Relaxed point defects in PtFe2 (P4/mmm)

Each is one defect in a periodic cell, named by the atoms that it adds and removes. Nearby atoms may have rearranged, and its site needn't be the most stable one. Unless it was free, the lattice is the bulk crystal's, which may come from another functional.

One interstitial H atom (Fe32HPt16, net moment 102.6 μB), relaxed in r2SCAN with the lattice free:
49
Lattice="7.7511 0 0 -3.8755 -3.8755 10.7348 -15.5021 -15.5021 21.4697" pbc="T T T"
Fe 1.938 -1.941 3.713
Fe -1.938 -1.941 3.777
Fe 0.009 -1.941 5.364
Fe 3.867 -1.941 5.364
Pt -3.873 -3.877 7.123
Pt -0.002 -3.877 7.123
Fe -3.748 -5.817 8.867
Fe -0.127 -5.817 8.867
Fe -1.938 -3.754 8.913
Fe 1.938 -3.752 8.867
Pt -5.813 -5.817 10.471
Pt -1.938 -5.817 10.731
Pt -3.875 -3.879 10.731
Pt 0 -3.879 10.731
Fe -5.813 -7.629 12.55
Fe -1.938 -7.627 12.596
Fe -4.001 -5.817 12.55
Fe 0.126 -5.817 12.55
Fe -9.689 -9.692 14.281
Pt -7.749 -7.753 14.34
Pt -3.877 -7.753 14.34
Fe -5.813 -9.692 14.448
Fe -5.813 -11.622 16.099
H -9.689 -9.692 16.099
Fe -7.751 -9.692 16.099
Fe -3.875 -9.692 16.099
Fe -5.813 -7.763 16.099
Fe -1.938 -7.755 16.099
Fe -5.813 -9.692 17.75
Pt -11.629 -11.632 17.858
Pt -7.749 -11.632 17.858
Fe -9.689 -9.692 17.916
Fe -11.752 -13.568 19.647
Fe -7.625 -13.568 19.647
Fe -9.689 -11.758 19.602
Fe -5.813 -11.756 19.647
Pt -9.689 -13.568 21.466
Pt -11.626 -11.63 21.466
Pt -7.751 -11.63 21.466
Pt -13.564 -13.568 21.726
Fe -13.564 -15.633 23.33
Fe -9.689 -15.631 23.285
Fe -11.499 -13.568 23.33
Fe -7.878 -13.568 23.33
Pt -15.504 -15.508 25.074
Pt -11.624 -15.508 25.074
Fe -13.564 -15.506 26.834
Fe -17.44 -17.444 28.42
Fe -13.564 -17.444 28.485
